Relaxed crystal structures

Pt2TeSe4 (Fd-3m), relaxed in r2SCAN+rVV10:
{"group": "Fd-3m", "origin": 2, "cell": {"a": 11.135}, "sites": [["Pt", "16c", 0, 0, 0], ["Te", "8b", 0.375, 0.375, 0.375], ["Se", "32e", 0.2288, 0.2288, 0.2288]]}

Pt2TeSe4 (P-3), relaxed in r2SCAN+rVV10:
{"group": "P-3", "cell": {"a": 9.989, "c": 5.535}, "sites": [["Te", "1a", 0, 0, 0], ["Pt", "6g", 0.1408, 0.4277, 0.0038], ["Te", "2d", "1/3", "2/3", 0.2666], ["Se", "6g", 0.2026, 0.2553, 0.2663], ["Se", "6g", 0.478, 0.0983, 0.2272]]}

Pt2TeSe4 (P3m1), relaxed in r2SCAN+rVV10:
{"group": "P3m1", "cell": {"a": 3.804, "c": 37.535}, "sites": [["Te", "1a", 0, 0, 0], ["Se", "1b", "1/3", "2/3", 0.0461], ["Te", "1c", "2/3", "1/3", 0.127], ["Pt", "1a", 0, 0, 0.167], ["Te", "1b", "1/3", "2/3", 0.2061], ["Se", "1c", "2/3", "1/3", 0.2778], ["Pt", "1a", 0, 0, 0.3114], ["Se", "1b", "1/3", "2/3", 0.3451], ["Se", "1c", "2/3", "1/3", 0.4114], ["Pt", "1a", 0, 0, 0.445], ["Se", "1b", "1/3", "2/3", 0.4786], ["Se", "1c", "2/3", "1/3", 0.5452], ["Pt", "1a", 0, 0, 0.5787], ["Se", "1b", "1/3", "2/3", 0.6123], ["Se", "1c", "2/3", "1/3", 0.679], ["Pt", "1a", 0, 0, 0.7125], ["Se", "1b", "1/3", "2/3", 0.7461], ["Se", "1c", "2/3", "1/3", 0.8132], ["Pt", "1a", 0, 0, 0.8466], ["Se", "1b", "1/3", "2/3", 0.8804], ["Se", "1c", "2/3", "1/3", 0.9543]]}

Pt2TeSe4 (C2/m), relaxed in r2SCAN+rVV10:
{"group": "C2/m", "cell": {"a": 34.66, "b": 3.796, "c": 8.482, "beta": 121.39}, "sites": [["Te", "2a", 0, 0, 0], ["Pt", "4i", 0.5745, 0, -0.1302], ["Pt", "4i", 0.146, 0, -0.2774], ["Pt", "4i", 0.7151, 0, -0.4258], ["Se", "4i", 0.0894, 0, 0.0947], ["Te", "4i", 0.6592, 0, -0.0392], ["Se", "4i", 0.2049, 0, 0.36], ["Se", "4i", 0.7746, 0, 0.2109], ["Se", "4i", 0.3659, 0, 0.5004], ["Se", "4i", 0.9343, 0, 0.3436], ["Se", "4i", 0.5124, 0, 0.262]]}

Pt2TeSe4 (P21/m), relaxed in r2SCAN+rVV10:
{"group": "P2_1/m", "cell": {"a": 15.78, "b": 3.787, "c": 5.172, "beta": 97.55}, "sites": [["Pt", "2e", 0.1029, 0.75, 0.0367], ["Pt", "2e", 0.3095, 0.25, 0.1012], ["Se", "2e", 0.0344, 0.25, -0.2381], ["Se", "2e", 0.2384, 0.75, -0.1705], ["Te", "2e", 0.4444, 0.25, -0.1588], ["Se", "2e", 0.1723, 0.25, 0.3075], ["Se", "2e", 0.3746, 0.75, 0.3845]]}

Pt2TeSe4 (P-1), relaxed in r2SCAN+rVV10:
{"group": "P-1", "cell": {"a": 6.499, "b": 7.465, "c": 33.036, "alpha": 94.08, "beta": 87.42, "gamma": 90.15}, "sites": [["Te", "2i", -0.0131, 0.014, 0.0432], ["Te", "2i", 0.3936, 0.8404, 0.0543], ["Te", "2i", 0.7726, 0.6014, 0.0428], ["Te", "2i", 0.2084, 0.4269, 0.0413], ["Te", "2i", 0.5818, 0.1901, 0.052], ["Pt", "1b", 0, 0, 0.5], ["Pt", "1g", 0, 0.5, 0.5], ["Pt", "2i", 0.5, 0.25, 0.5], ["Pt", "2i", 0.0389, -0.0486, 0.3415], ["Pt", "2i", 0.039, 0.4515, 0.3416], ["Pt", "2i", 0.5389, 0.2014, 0.3416], ["Pt", "2i", 0.539, 0.7014, 0.3416], ["Pt", "2i", 0.0767, -0.0967, 0.1832], ["Pt", "2i", 0.0777, 0.4029, 0.185], ["Pt", "2i", 0.578, 0.1532, 0.1824], ["Pt", "2i", 0.5788, 0.6534, 0.1831], ["Se", "2i", 0.6761, -0.0121, 0.4608], ["Se", "2i", 0.6762, 0.4878, 0.4607], ["Se", "2i", 0.1762, 0.2379, 0.4608], ["Se", "2i", 0.1761, 0.7378, 0.4607], ["Se", "2i", 0.3629, -0.0366, 0.3808], ["Se", "2i", 0.3628, 0.4636, 0.381], ["Se", "2i", 0.8629, 0.2135, 0.3808], ["Se", "2i", 0.8625, 0.7137, 0.3808], ["Se", "2i", 0.7147, -0.0607, 0.3024], ["Se", "2i", 0.7154, 0.4392, 0.3024], ["Se", "2i", 0.2151, 0.1896, 0.3023], ["Se", "2i", 0.2152, 0.6892, 0.3022], ["Se", "2i", 0.4026, -0.0831, 0.2218], ["Se", "2i", 0.4058, 0.4142, 0.2226], ["Se", "2i", 0.8986, 0.1621, 0.2227], ["Se", "2i", 0.8994, 0.6674, 0.2229], ["Se", "2i", 0.7568, -0.11, 0.143], ["Se", "2i", 0.7598, 0.3936, 0.1441], ["Se", "2i", 0.25, 0.1441, 0.1438], ["Se", "2i", 0.2502, 0.6366, 0.1442]]}

Pt2TeSe4 (P31m), relaxed in r2SCAN+rVV10:
{"group": "P31m", "cell": {"a": 6.591, "c": 37.57}, "sites": [["Te", "3c", 0.3325, 0, 0], ["Se", "1a", 0, 0, 0.0458], ["Se", "2b", "1/3", "2/3", 0.0457], ["Se", "3c", 0.6645, 0, 0.954], ["Se", "3c", 0.6738, 0, 0.1193], ["Pt", "3c", 0.3383, 0, 0.1535], ["Se", "2b", "1/3", "2/3", 0.187], ["Te", "1a", 0, 0, 0.1909], ["Se", "3c", 0.6716, 0, 0.2574], ["Pt", "3c", 0.3373, 0, 0.2914], ["Se", "2b", "1/3", "2/3", 0.325], ["Te", "1a", 0, 0, 0.3294], ["Se", "3c", 0.6716, 0, 0.3949], ["Pt", "3c", 0.337, 0, 0.4288], ["Se", "2b", "1/3", "2/3", 0.4625], ["Te", "1a", 0, 0, 0.467], ["Se", "3c", 0.6715, 0, 0.5324], ["Pt", "3c", 0.3369, 0, 0.5664], ["Se", "2b", "1/3", "2/3", 0.6], ["Te", "1a", 0, 0, 0.6045], ["Se", "3c", 0.6714, 0, 0.6702], ["Pt", "3c", 0.337, 0, 0.7041], ["Se", "2b", "1/3", "2/3", 0.7378], ["Te", "1a", 0, 0, 0.7422], ["Se", "3c", 0.6708, 0, 0.8088], ["Pt", "3c", 0.337, 0, 0.8426], ["Se", "2b", "1/3", "2/3", 0.8764], ["Te", "1a", 0, 0, 0.8811]]}

Pt2TeSe4 (P-1), relaxed in r2SCAN+rVV10:
{"group": "P-1", "cell": {"a": 7.398, "b": 9.868, "c": 21.313, "alpha": 91.57, "beta": 84.14, "gamma": 79.46}, "sites": [["Te", "1a", 0, 0, 0], ["Te", "2i", 0.3276, 0.335, -0.004], ["Te", "2i", 0.3571, 0.0596, 0.0458], ["Te", "2i", 0.6632, 0.3641, 0.0458], ["Te", "2i", 0.0751, 0.7242, 0.0564], ["Pt", "1b", 0, 0, 0.5], ["Pt", "1f", 0.5, 0, 0.5], ["Pt", "2i", 0.1666, 0.3333, 0.4999], ["Pt", "2i", 0.6665, 0.3333, 0.4999], ["Pt", "2i", 0.0785, -0.0287, 0.247], ["Pt", "2i", 0.5759, -0.0288, 0.2491], ["Pt", "2i", 0.2451, 0.3042, 0.2486], ["Pt", "2i", 0.7454, 0.3049, 0.2485], ["Pt", "2i", 0.412, 0.6377, 0.2484], ["Pt", "2i", 0.913, 0.6383, 0.2485], ["Se", "2i", 0.278, 0.0882, 0.3099], ["Se", "2i", 0.782, 0.0893, 0.3094], ["Se", "2i", 0.4481, 0.4218, 0.3099], ["Se", "2i", 0.9493, 0.4234, 0.3098], ["Se", "2i", 0.615, 0.7553, 0.31], ["Se", "2i", 0.1159, 0.7574, 0.3092], ["Se", "2i", 0.8712, 0.8539, 0.1864], ["Se", "2i", 0.377, 0.8519, 0.1858], ["Se", "2i", 0.711, 0.5207, 0.1868], ["Se", "2i", 0.2109, 0.5182, 0.1859], ["Se", "2i", 0.5429, 0.1861, 0.1868], ["Se", "2i", 1.0425, 0.188, 0.1852], ["Se", "2i", 0.7973, 0.8818, 0.4384], ["Se", "2i", 0.2974, 0.8817, 0.4384], ["Se", "2i", 0.6307, 0.5487, 0.4383], ["Se", "2i", 0.1307, 0.5489, 0.4384], ["Se", "2i", 0.4637, 0.215, 0.4381], ["Se", "2i", 0.9636, 0.2153, 0.4383]]}

Pt2TeSe4 (P-1), no spin, relaxed in r2SCAN+rVV10:
{"group": "P-1", "cell": {"a": 6.474, "b": 11.076, "c": 21.317, "alpha": 87.64, "beta": 88.44, "gamma": 90.22}, "sites": [["Te", "1a", 0, 0, 0], ["Te", "2i", 0.6644, 0.3285, -0.0098], ["Te", "2i", 0.4116, 0.9397, 0.0524], ["Te", "2i", 0.0764, 0.2655, 0.0319], ["Te", "2i", 0.7518, 0.5565, 0.0512], ["Pt", "1b", 0, 0, 0.5], ["Pt", "1h", 0.5, 0.5, 0.5], ["Pt", "2i", 0, 0.3334, 0.5001], ["Pt", "2i", 0.5, 0.1667, 0.5001], ["Pt", "2i", 0.0291, 0.021, 0.2508], ["Pt", "2i", 0.0291, 0.3543, 0.2487], ["Pt", "2i", 0.0284, 0.687, 0.2492], ["Pt", "2i", 0.5296, 0.1878, 0.2501], ["Pt", "2i", 0.5283, 0.5213, 0.2482], ["Pt", "2i", 0.5285, 0.8553, 0.2503], ["Se", "2i", 0.356, 0.0171, 0.3122], ["Se", "2i", 0.3552, 0.3507, 0.3097], ["Se", "2i", 0.3554, 0.6818, 0.3101], ["Se", "2i", 0.8564, 0.1834, 0.3109], ["Se", "2i", 0.8543, 0.515, 0.3097], ["Se", "2i", 0.8551, 0.8482, 0.311], ["Se", "2i", 0.7041, 0.0268, 0.1883], ["Se", "2i", 0.7019, 0.3584, 0.1866], ["Se", "2i", 0.7014, 0.6963, 0.1876], ["Se", "2i", 0.2037, 0.1908, 0.1884], ["Se", "2i", 0.2018, 0.5257, 0.1861], ["Se", "2i", 0.2011, 0.8595, 0.1887], ["Se", "2i", 0.6736, 0.0052, 0.4386], ["Se", "2i", 0.6734, 0.3384, 0.4387], ["Se", "2i", 0.6734, 0.6717, 0.4386], ["Se", "2i", 0.1736, 0.1719, 0.4387], ["Se", "2i", 0.1735, 0.505, 0.4386], ["Se", "2i", 0.1734, 0.8385, 0.4385]]}

Pt2TeSe4 (Pm), relaxed in r2SCAN+rVV10:
{"group": "Pm", "cell": {"a": 6.586, "b": 3.803, "c": 37.594, "beta": 89.9}, "sites": [["Te", "1a", 0.015, 0, 0.001], ["Te", "1b", 0.5151, 0.5, 0.0012], ["Se", "1a", 0.3478, 0, 0.0469], ["Se", "1b", 0.8481, 0.5, 0.0468], ["Se", "1a", 0.6821, 0, 0.9553], ["Se", "1b", 0.1822, 0.5, 0.9552], ["Se", "1a", 0.6802, 0, 0.1206], ["Se", "1b", 0.1812, 0.5, 0.1205], ["Pt", "1a", 0.0137, 0, 0.1542], ["Pt", "1b", 0.5137, 0.5, 0.1544], ["Se", "1a", 0.3465, 0, 0.1877], ["Se", "1b", 0.8471, 0.5, 0.1876], ["Se", "1a", 0.6791, 0, 0.2528], ["Se", "1b", 0.1813, 0.5, 0.2554], ["Pt", "1a", 0.0094, 0, 0.2884], ["Pt", "1b", 0.5176, 0.5, 0.2883], ["Te", "1a", 0.3472, 0, 0.3265], ["Se", "1b", 0.8455, 0.5, 0.3217], ["Se", "1a", 0.6815, 0, 0.3919], ["Se", "1b", 0.1799, 0.5, 0.3952], ["Pt", "1a", 0.0098, 0, 0.4281], ["Pt", "1b", 0.5182, 0.5, 0.4275], ["Te", "1a", 0.3491, 0, 0.466], ["Se", "1b", 0.8448, 0.5, 0.4614], ["Se", "1a", 0.6826, 0, 0.5315], ["Se", "1b", 0.181, 0.5, 0.5347], ["Pt", "1a", 0.0109, 0, 0.5677], ["Pt", "1b", 0.5193, 0.5, 0.5671], ["Te", "1a", 0.35, 0, 0.6057], ["Se", "1b", 0.846, 0.5, 0.601], ["Se", "1a", 0.684, 0, 0.6715], ["Se", "1b", 0.1815, 0.5, 0.6747], ["Pt", "1a", 0.0117, 0, 0.7078], ["Pt", "1b", 0.52, 0.5, 0.707], ["Te", "1a", 0.3513, 0, 0.7457], ["Se", "1b", 0.8462, 0.5, 0.741], ["Se", "1a", 0.6851, 0, 0.8144], ["Se", "1b", 0.1813, 0.5, 0.8148], ["Pt", "1a", 0.0161, 0, 0.8483], ["Pt", "1b", 0.5165, 0.5, 0.8477], ["Se", "1a", 0.351, 0, 0.8818], ["Se", "1b", 0.8477, 0.5, 0.8819]]}

Pt2TeSe4 (P21/m), relaxed in r2SCAN+rVV10:
{"group": "P2_1/m", "cell": {"a": 8.327, "b": 3.788, "c": 30.519, "beta": 92.92}, "sites": [["Pt", "2e", 0.0307, 0.25, 0.3997], ["Pt", "2e", 0.2838, 0.25, 0.6663], ["Pt", "2e", 0.4002, 0.25, 0.2673], ["Pt", "2e", 0.6563, 0.25, 0.5335], ["Pt", "2e", 0.7723, 0.25, 0.129], ["Pt", "2e", 0.9122, 0.25, 0.8002], ["Te", "2e", 0.4359, 0.25, 0.8532], ["Te", "2e", 0.6467, 0.25, 0.045], ["Te", "2e", 1.0109, 0.25, 0.886], ["Se", "2e", 0.161, 0.25, 0.9861], ["Se", "2e", 0.1489, 0.25, 0.477], ["Se", "2e", 0.1639, 0.25, 0.5893], ["Se", "2e", 0.2797, 0.25, 0.1901], ["Se", "2e", 0.4049, 0.25, 0.7434], ["Se", "2e", 0.5212, 0.25, 0.3445], ["Se", "2e", 0.5387, 0.25, 0.4559], ["Se", "2e", 0.6006, 0.25, 0.925], ["Se", "2e", 0.7746, 0.25, 0.611], ["Se", "2e", 0.795, 0.25, 0.7209], ["Se", "2e", 0.8925, 0.25, 0.2073], ["Se", "2e", 0.9107, 0.25, 0.3223]]}

Pt2TeSe4 (C2/m), no spin, relaxed in r2SCAN+rVV10:
{"group": "C2/m", "cell": {"a": 34.772, "b": 3.797, "c": 8.503, "beta": 122}, "sites": [["Te", "2a", 0, 0, 0], ["Pt", "4i", 0.5756, 0, -0.1314], ["Pt", "4i", 0.1429, 0, -0.2803], ["Pt", "4i", 0.7118, 0, -0.4256], ["Se", "4i", 0.0907, 0, 0.095], ["Se", "4i", 0.6549, 0, -0.0626], ["Te", "4i", 0.2022, 0, 0.3407], ["Se", "4i", 0.7771, 0, 0.2055], ["Se", "4i", 0.3696, 0, 0.4993], ["Se", "4i", 0.9368, 0, 0.3481], ["Se", "4i", 0.5097, 0, 0.2573]]}
